Relaxed point defects in SrMnSe2O6 (P21/c)

Each is one defect in a periodic cell, named by the atoms that it adds and removes. Nearby atoms may have rearranged, and its site needn't be the most stable one. Unless it was free, the lattice is the bulk crystal's, which may come from another functional.

One Mn vacancy (Mn7O48Se16Sr8, net moment 3 μB), relaxed in r2SCAN+U:
79
Lattice="-8.9339 0 0.0084 -3.7918 0 9.6121 -3.7918 14.8173 9.6121" pbc="T T T"
Se -7.72 0.003 2.199
O -5.094 2.938 2.28
O -9.675 3.119 2.425
O -3.062 0.462 3.723
O -7.389 0.444 3.794
Sr -9.865 1.757 4.506
Sr -5.184 1.811 4.483
O -10.123 4.848 4.452
O -5.775 4.557 4.76
O -3.036 3.075 4.991
O -7.637 2.81 5.08
Se -2.734 4.693 5.333
Se -7.325 4.43 5.445
O -11.049 4.712 6.881
Se -5.166 7.418 6.896
Se -9.668 7.49 6.924
O -6.866 7.491 6.914
Mn -7.205 9.687 6.898
Mn -2.846 9.766 6.886
O -3.228 0.355 7.049
O -11.355 7.706 6.998
O -7.03 4.105 7.145
O -4.909 9.129 7.108
O -9.263 9.161 7.122
O -5.479 1.819 7.195
O -9.346 1.996 7.192
Se -4.839 0.168 7.41
Mn -7.347 2.174 7.49
Se -9.435 0.309 7.565
O -7.685 0.281 7.743
O -9.369 6.932 8.507
O -4.892 6.86 8.475
O -11.479 10.218 9.045
Se -11.833 11.902 8.969
Se -7.336 11.867 8.958
Sr -11.593 5.588 9.094
Sr -7.237 5.632 9.149
O -6.982 10.183 9.065
O -7.579 2.871 9.527
O -8.874 11.844 9.695
O -12.029 3.031 9.758
O -4.403 11.872 9.754
Sr -9.337 9.125 9.955
Sr -4.84 9.114 9.963
O -9.471 4.572 10.078
Se -9.15 2.886 10.209
O -5.032 4.71 10.231
Se -4.643 2.977 10.275
O -11.628 7.819 10.625
O -7.136 7.851 10.654
O -8.742 14.593 11.644
Mn -9.174 12.511 11.666
Mn -4.628 12.548 11.73
Se -7.055 14.763 11.719
O -11.244 13.099 11.891
O -6.693 13.083 11.902
O -13.214 14.729 11.868
O -7.306 5.584 12
O -11.665 5.599 12.073
O -5.188 6.957 12.125
O -5.096 10.345 12.13
O -9.654 10.382 12.076
Mn -4.86 5.018 12.193
O -9.662 7.182 12.211
Se -6.898 7.235 12.209
Se -11.358 7.304 12.222
Mn -9.368 5.025 12.291
Se -9.241 10.349 13.726
Se -13.705 10.376 13.806
O -8.885 12.033 13.819
O -13.371 12.069 13.882
O -10.747 10.362 14.522
O -6.311 10.402 14.527
Sr -11.19 13.074 14.803
Sr -6.771 13.15 14.816
O -9.138 14.337 15.531
O -13.392 14.431 15.651
O -11.48 11.834 16.91
O -7.107 11.881 16.922
